Relaxed structures from a DFT study of an O vacancy near the interface of Al2O3 on Al0.25Ga0.75N(0001)

They can include metastable forms and reference structures, such as a clean host or a free molecule. Learned potentials proposed many of the starting structures, and made any amorphous part.

A periodic cell (Al142Ga112H8N150O157), relaxed in HSE06:
569
Lattice="11.037 11.47 0 -11.92 11.47 0 -0.3357 -0.4538 23.5157" pbc="T T T"
N -8.436 12.361 0.006
N 3.045 12.36 0.021
N -6.345 14.656 0.041
N 5.128 14.654 0.05
N 2.529 4.007 0.108
N -0.532 4.798 0.113
N -3.641 5.498 0.072
N 0.803 10.088 0.061
N 2.082 15.472 0.122
N -0.976 16.265 0.119
N -4.078 16.978 0.072
N 0.347 21.564 0.056
N 0.348 1.688 0.194
N 4.719 6.308 0.182
N -4.564 8.597 0.187
N 3.959 9.329 0.241
N -0.088 13.153 0.204
N -3.201 13.871 0.151
N 8.276 13.871 0.155
N 4.262 17.765 0.208
N 1.735 7.085 0.281
N -1.442 7.847 0.325
N 6.921 8.6 0.306
N -7.541 9.334 0.252
N -2.366 10.924 0.325
N 9.09 10.915 0.289
N -5.391 11.637 0.318
N 6.083 11.635 0.325
N 1.286 18.554 0.281
N -1.893 19.316 0.321
Ga -1.009 3.012 0.748
Al -6.753 12.933 0.721
Al 4.724 12.936 0.733
Ga -9.743 13.656 0.713
Ga 1.737 13.651 0.727
Ga -4.574 15.191 0.685
Ga 6.9 15.192 0.688
Ga 1.218 5.257 0.798
Ga -1.912 6.003 0.806
Ga -4.946 6.767 0.781
Al 3.486 7.578 0.841
Ga -8.923 10.63 0.751
Ga 2.566 10.623 0.752
Ga -0.523 11.338 0.804
Ga -1.448 14.475 0.753
Ga -7.604 15.945 0.753
Ga 3.872 15.939 0.77
Ga 0.775 16.726 0.806
Ga -2.35 17.472 0.815
Ga -5.391 18.212 0.823
Al 3.038 19.049 0.848
Ga -0.093 19.825 0.846
Ga -0.985 22.814 0.782
Ga 0.352 8.353 0.851
Ga -2.817 9.095 0.896
Ga 8.69 9.111 0.935
Al -5.822 9.839 0.859
Al 5.645 9.855 0.902
Al -3.641 12.189 0.878
Al 7.835 12.19 0.874
N -0.971 2.973 2.703
N 4.309 4.498 2.717
N -4.964 6.802 2.737
N 3.394 7.564 2.731
N -5.827 9.894 2.746
N -8.938 10.673 2.715
N 2.546 10.669 2.717
N -0.536 11.372 2.749
N 10.935 11.374 2.734
N -6.757 12.868 2.668
N 4.723 12.868 2.678
N -9.774 13.643 2.692
N 1.705 13.641 2.703
N -1.411 14.441 2.707
N -4.527 15.2 2.686
N 6.949 15.199 2.69
N 3.865 15.965 2.73
N 2.949 19.034 2.735
N 1.233 5.305 2.754
N -1.874 6.016 2.762
N 6.514 6.795 2.762
N 0.387 8.309 2.793
N -2.761 9.092 2.814
N 8.726 9.096 2.84
N 5.647 9.899 2.776
N -3.685 12.155 2.758
N 7.794 12.153 2.756
N 0.79 16.775 2.76
N -2.314 17.487 2.769
N -0.057 19.779 2.789
Ga 0.358 1.7 3.344
Ga 2.543 3.978 3.337
Ga -7.62 9.371 3.344
Al -5.425 11.656 3.334
Al 6.055 11.663 3.348
Al -8.486 12.405 3.329
Al 2.995 12.402 3.336
Ga 8.286 13.948 3.35
Ga -6.29 14.668 3.313
Ga 5.189 14.669 3.321
Ga 2.101 15.448 3.346
Ga -0.535 4.749 3.377
Ga -3.654 5.506 3.356
Ga 4.739 6.284 3.362
Al 1.676 7.046 3.371
Ga -1.417 7.808 3.38
Ga -4.533 8.582 3.403
Ga 6.947 8.583 3.414
Ga 3.855 9.368 3.358
Ga 0.803 10.117 3.395
Ga -2.321 10.891 3.39
Ga 9.159 10.9 3.402
Ga -0.083 13.168 3.354
Ga -3.192 13.946 3.352
Ga -0.976 16.217 3.382
Ga -4.091 16.969 3.369
Ga 4.304 17.758 3.352
Al 1.234 18.518 3.373
Ga -1.852 19.276 3.394
Ga 0.356 21.592 3.388
N -5.403 11.651 5.237
N 6.077 11.653 5.247
N -8.52 12.369 5.249
N 0.308 1.723 5.306
N -2.7 2.477 5.311
N 2.54 3.977 5.292
N -0.555 4.708 5.338
N -3.671 5.546 5.311
N -6.688 6.316 5.31
N 4.788 6.315 5.316
N 1.661 7.036 5.271
N -1.447 7.839 5.332
N -7.644 9.389 5.296
N 3.833 9.387 5.306
N -10.659 10.13 5.337
N 0.822 10.128 5.342
N -2.31 10.84 5.344
N 2.959 12.367 5.256
N -0.133 13.192 5.312
N -3.141 13.947 5.312
N -6.28 14.686 5.274
N 5.199 14.686 5.281
N 2.098 15.448 5.299
N -0.996 16.177 5.342
N -4.111 17.014 5.319
N 1.219 18.507 5.273
N -1.887 19.308 5.341
N -4.495 8.564 5.355
N 6.985 8.564 5.363
N 9.169 10.843 5.352
Ga 2.092 2.194 5.939
Al -0.978 2.959 5.942
Ga -4.067 3.735 5.916
Ga 4.315 4.505 5.89
Ga 1.219 5.254 5.946
Ga -1.878 6.027 5.92
Al -4.952 6.807 5.908
Al 6.526 6.806 5.912
Ga -8.053 7.584 5.913
Ga 3.423 7.582 5.92
Ga 0.344 8.328 5.934
Al -2.748 9.086 5.929
Al 8.732 9.088 5.933
Ga -5.851 9.87 5.91
Ga 5.628 9.871 5.916
Al -8.932 10.634 5.919
Al 2.546 10.634 5.927
Ga -3.638 12.15 5.922
Ga 7.841 12.155 5.93
Ga -6.749 12.901 5.895
Ga 4.729 12.902 5.903
Ga 1.651 13.663 5.945
Al -1.42 14.428 5.946
Ga -4.51 15.202 5.917
Ga 3.875 15.978 5.891
Ga 0.778 16.725 5.95
Ga -2.317 17.495 5.926
Ga -0.095 19.8 5.937
Ga -0.091 -0.078 5.962
Ga -0.535 11.39 5.961
N 4.268 4.495 7.831
N -4.946 6.808 7.797
N 6.531 6.808 7.8
N -2.727 9.1 7.826
N 8.752 9.101 7.829
N -8.913 10.609 7.821
N 2.565 10.609 7.827
N -6.762 12.917 7.848
N 3.828 15.967 7.832
N -0.058 -0.049 7.92
N 2.056 2.229 7.919
N -0.981 2.906 7.856
N -4.042 3.702 7.87
N 1.25 5.227 7.923
N -1.861 6.013 7.862
N -8.047 7.624 7.867
N 3.43 7.623 7.871
N 0.347 8.316 7.884
N -5.895 9.878 7.858
N 5.583 9.879 7.863
N -0.5 11.42 7.919
N -3.637 12.176 7.882
N 7.842 12.178 7.888
N 4.717 12.917 7.854
N 1.616 13.699 7.923
N -1.422 14.376 7.857
N -4.485 15.17 7.87
N 0.809 16.698 7.926
N -2.302 17.482 7.866
N -0.093 19.788 7.886
Ga -6.721 6.3 8.414
Ga 4.756 6.298 8.414
Ga -4.518 8.62 8.436
Ga 6.96 8.62 8.438
Ga -6.295 14.705 8.438
Ga 5.185 14.707 8.44
Al 0.329 1.691 8.542
Al -2.73 2.452 8.46
Al 2.57 3.971 8.477
Ga -0.572 4.719 8.503
Ga -3.638 5.524 8.467
Ga 1.676 7.053 8.507
Ga -1.422 7.794 8.504
Al -7.623 9.38 8.466
Al 3.855 9.38 8.47
Ga -10.669 10.097 8.535
Ga 0.808 10.095 8.536
Ga -2.285 10.887 8.499
Ga 9.194 10.888 8.501
Ga -5.421 11.664 8.499
Ga 6.058 11.664 8.504
Ga -8.526 12.393 8.506
Ga 2.953 12.393 8.511
Al -0.112 13.16 8.542
Al -3.172 13.92 8.458
Al 2.131 15.441 8.479
Ga -1.013 16.189 8.505
Ga -4.08 16.993 8.467
Ga 1.238 18.525 8.506
Ga -1.862 19.265 8.505
N -2.701 2.473 10.343
N -6.708 6.279 10.334
N 4.769 6.278 10.334
N -3.143 13.942 10.341
N 2.651 3.981 10.389
N -3.667 5.537 10.417
N -4.539 8.7 10.371
N 6.939 8.7 10.372
N -7.624 9.415 10.364
N 3.854 9.414 10.366
N -2.263 10.884 10.446
N 9.216 10.884 10.448
N -6.317 14.74 10.374
N 5.164 14.74 10.377
N 2.212 15.45 10.39
N -4.109 17.007 10.415
N 0.304 1.683 10.495
N -0.602 4.699 10.476
N 1.693 7.028 10.48
N -1.416 7.76 10.452
N -10.627 10.044 10.501
N 0.851 10.043 10.502
N -5.459 11.677 10.461
N 6.021 11.676 10.466
N -8.552 12.363 10.478
N 2.927 12.362 10.481
N -0.136 13.153 10.494
N -1.043 16.169 10.476
N 1.254 18.499 10.48
N -1.857 19.231 10.451
Ga -4.073 3.717 10.92
Ga 1.234 5.201 10.893
Ga -4.515 15.186 10.916
Ga 0.794 16.67 10.89
Al -1.021 2.934 11.044
Al 4.382 4.56 10.984
Ga -4.973 6.868 10.959
Ga 6.503 6.867 10.956
Ga -7.981 7.598 10.97
Ga 3.495 7.597 10.97
Ga -2.73 9.108 11
Ga 8.748 9.107 11
Al -5.884 9.909 10.986
Al 5.593 9.908 10.992
Ga -6.797 12.984 11.026
Ga 4.683 12.984 11.03
Al -1.461 14.403 11.041
Al 3.944 16.032 10.987
Ga 2.085 2.231 11.066
Ga 0.34 8.255 11.146
Al -8.924 10.602 11.109
Al 2.555 10.601 11.112
Ga -3.638 12.16 11.053
Ga 7.842 12.16 11.056
Ga 1.645 13.7 11.067
Ga -0.1 19.725 11.144
Ga -1.94 6.011 11.172
Ga -11.978 11.286 11.183
Ga -0.499 11.286 11.183
Ga -2.381 17.481 11.169
H -3.6 12.19 12.593
H 7.884 12.19 12.596
O 1.158 4.992 12.724
O -4.869 7.352 12.723
O 6.603 7.35 12.718
O -6.145 9.908 12.727
O 5.329 9.904 12.732
O -4.583 14.836 12.749
O 0.718 16.458 12.72
O -7.593 7.479 12.772
O 3.873 7.475 12.772
O -2.4 8.958 12.822
O -7.179 13.489 12.847
O 4.302 13.489 12.849
O 6.896 14.835 12.753
O -7.189 16.223 12.75
O 4.298 16.228 12.753
O -2.846 20.425 12.821
O -1.072 2.978 12.87
O -8.885 10.786 12.907
O 2.593 10.783 12.908
O -1.512 14.446 12.867
O 1.881 2.429 12.99
O -2.469 6.112 13.009
O 0.242 7.872 13.049
O -0.237 10.728 12.99
O 1.442 13.896 12.991
O -2.915 17.581 13.003
O -0.201 19.341 13.046
O -0.679 22.193 12.989
Al -3.311 7.648 13.559
Al 5.255 14.848 13.633
Al -6.227 14.85 13.628
Al -3.761 19.115 13.555
Al 0.513 3.561 13.668
Al -6.148 8.294 13.694
Al 5.322 8.288 13.695
Al -3.162 14.316 13.748
Al 0.075 15.028 13.665
Al -2.722 2.846 13.756
Al 3.992 6.033 13.794
Al 0.843 6.371 13.793
Al -7.311 10.734 13.835
Al 4.165 10.73 13.845
Al 3.559 17.509 13.796
Al 0.4 17.839 13.784
Al -0.894 9.193 13.947
Al -1.341 20.659 13.944
Al -8.591 13.628 13.985
Al 2.891 13.624 13.987
Al -10.337 11.147 14.19
Al 1.146 11.149 14.19
O -0.36 5.359 14.606
O -3.221 12.746 14.623
O 8.257 12.744 14.627
O -0.803 16.824 14.596
O 1.975 17.639 14.648
O 2.416 6.162 14.66
Al -2.142 5.705 14.799
O -4.503 8.56 14.755
O 6.974 8.553 14.752
O -6.369 11.868 14.817
O 5.115 11.865 14.822
O 3.718 14.991 14.848
Al -2.584 17.172 14.788
O -6.365 6.779 14.911
O 5.116 6.766 14.896
O -7.229 9.305 14.867
O 4.248 9.298 14.873
O -7.761 14.99 14.853
O -1.881 7.601 14.992
O 2.672 12.145 14.992
O -8.812 12.152 14.993
O -2.888 15.422 15.05
O -2.319 19.067 14.985
O 0.448 0.792 15.069
O -2.447 3.955 15.054
O 0.747 9.644 15.123
O -1.993 10.193 15.116
O 9.484 10.188 15.114
O 0.008 12.266 15.069
O -5.218 14.378 15.083
O 6.261 14.375 15.09
O 0.307 21.112 15.125
Al -1.744 11.915 15.261
Al 9.732 11.91 15.263
O 0.842 3.347 15.402
Al -4.867 12.551 15.435
O 0.404 14.818 15.399
O -3.95 5.849 15.539
Al 6.616 12.544 15.451
O -4.389 17.319 15.528
Al -3.461 9.539 15.84
Al 8.013 9.534 15.837
Al -4.961 7.237 16.008
Al 6.505 7.228 16.003
Al -3.968 4.134 16.189
Al -4.409 15.608 16.18
Al -0.114 4.736 16.334
Al -0.555 16.207 16.325
Al 2.372 6.344 16.435
O -4.199 11.008 16.405
O 7.284 10.999 16.413
Al -7.4 12.221 16.356
Al 4.092 12.212 16.364
Al 1.922 17.814 16.419
Al 0.551 1.927 16.559
Al -7.448 9.026 16.556
Al 4.036 9.015 16.569
Al 0.115 13.397 16.559
Al -7.553 15.323 16.596
Al 3.919 15.322 16.591
O -8.964 8.098 16.733
O 2.512 8.097 16.733
O -1.161 1.285 16.778
O -1.724 5.692 16.827
Al 0.993 9.108 16.774
O -1.603 12.753 16.781
O -2.165 17.158 16.818
Al 0.543 20.574 16.776
O 0.76 6.118 16.886
Al -1.831 7.472 16.915
O 0.307 17.604 16.868
Al -2.271 18.937 16.896
O -3.488 8.173 16.983
O -5.762 12.801 17.034
O 5.727 12.786 17.048
O -3.927 19.636 16.98
O -8.1 13.731 17.142
O 3.387 13.726 17.137
O -6.167 7.944 17.222
O 5.303 7.918 17.206
O -5.976 15.888 17.229
O 5.495 15.881 17.235
O 3.301 5.118 17.311
O -0.667 8.773 17.306
O -7.526 10.658 17.298
O 3.963 10.652 17.303
O 2.833 16.578 17.289
O -1.116 20.236 17.307
O -0.201 3.407 17.56
O -0.643 14.879 17.552
O -2.977 3.701 17.673
O -3.424 15.174 17.671
Al -4.751 11.751 17.928
Al -1.86 2.378 17.959
Al 6.732 11.725 17.951
O -10.419 12.798 18.01
O 1.073 12.798 18.003
Al -2.304 13.853 17.953
O -9.923 9.806 18.363
O 1.569 9.802 18.359
Al -2.392 5.241 18.565
O -3.427 12.57 18.647
O 8.055 12.568 18.638
Al -2.831 16.715 18.552
Al -8.658 13.712 18.82
Al 2.821 13.7 18.812
O -1.741 7.116 18.871
Al -6.417 7.586 18.944
O -2.201 18.578 18.867
Al 5.225 7.677 19.004
Al -1.188 9.206 18.985
Al -6.028 16.051 19.044
Al -1.676 20.656 18.983
O -5.576 10.702 19.086
O 5.917 10.706 19.119
Al -10.429 11.38 19.101
Al 1.09 11.38 19.102
Al 5.446 16.018 19.054
O 2.112 3.604 19.228
Al 2.963 5.24 19.242
O -2.789 10.015 19.223
Al -7.399 10.571 19.212
Al 4.112 10.574 19.223
O -0.627 10.923 19.188
O 1.662 15.06 19.219
Al 2.484 16.688 19.244
O -1.11 22.374 19.182
Al 0.28 3.357 19.34
O 4.703 5.984 19.337
O -7.745 8.732 19.261
O 3.763 8.741 19.282
O 8.633 9.951 19.256
Al -0.164 14.832 19.336
O 4.204 17.393 19.303
O 1.699 6.565 19.36
O 1.238 18.031 19.361
O -0.923 2.051 19.492
O -0.833 4.839 19.508
Al 1.972 8.366 19.52
O -8.523 12 19.475
O 2.959 11.993 19.474
O -1.366 13.534 19.484
O -7.139 14.702 19.525
O 4.335 14.673 19.534
O -1.274 16.311 19.495
Al 1.494 19.837 19.524
O -3.951 5.119 19.578
Al 7.022 9.363 19.621
Al 9.375 11.845 19.572
Al -2.071 11.859 19.565
O -4.386 16.617 19.573
Al -0.169 6.573 19.695
Al -4.369 9.603 19.725
Al -0.63 18.041 19.694
O -4.994 8.016 19.812
O 0.135 8.43 19.964
O -0.334 19.893 19.957
O -10.351 11.125 21.009
O 1.148 11.116 21.021
O 0.546 3.529 21.222
O 3.062 5.054 21.169
O -7.504 10.529 21.187
O 3.991 10.553 21.208
O -5.216 13.468 21.218
O 6.259 13.489 21.229
O 0.097 15 21.222
O 2.596 16.511 21.177
O -9.442 8.591 21.343
O 2.071 8.579 21.347
O -2.637 11.997 21.29
O 8.803 11.981 21.288
O 7.191 9.569 21.437
O -8.513 13.679 21.419
O 2.955 13.675 21.433
Al -6.699 14.33 21.41
Al 4.769 14.333 21.417
O -6.118 16.142 21.428
O 5.341 16.156 21.426
O -2.552 3.765 21.48
Al -3.897 5.043 21.516
O -0.664 6.289 21.459
O -4.248 9.673 21.497
Al -8.745 11.848 21.532
Al 2.739 11.848 21.549
O -3.001 15.24 21.477
Al -4.339 16.518 21.51
O -1.144 17.751 21.455
O -3.469 6.841 21.609
O -6.667 7.56 21.601
O 4.914 7.587 21.568
O -1.458 9.193 21.62
Al 0.486 9.506 21.622
O -3.961 18.347 21.585
O -1.918 20.657 21.618
Al 0.017 20.987 21.62
Al 2.243 3.568 21.733
Al -0.893 4.466 21.705
Al -1.34 15.93 21.715
Al 4.494 5.826 21.819
Al -4.863 7.992 21.756
Al -3.601 13.504 21.77
Al 7.874 13.508 21.773
Al 1.791 15.027 21.752
Al -7.82 8.923 21.9
Al 3.693 8.939 21.882
Al 4.017 17.286 21.855
Al -1.856 7.457 22.012
Al 6.628 8.003 21.982
Al -2.734 10.391 22.02
Al 8.686 10.359 21.967
Al -2.317 18.933 22.008
H 0.005 1.22 22.69
H -0.429 12.679 22.701
H 1.369 6.657 22.778
H -5.697 11.161 22.809
H 5.754 11.156 22.816
H 0.926 18.123 22.778
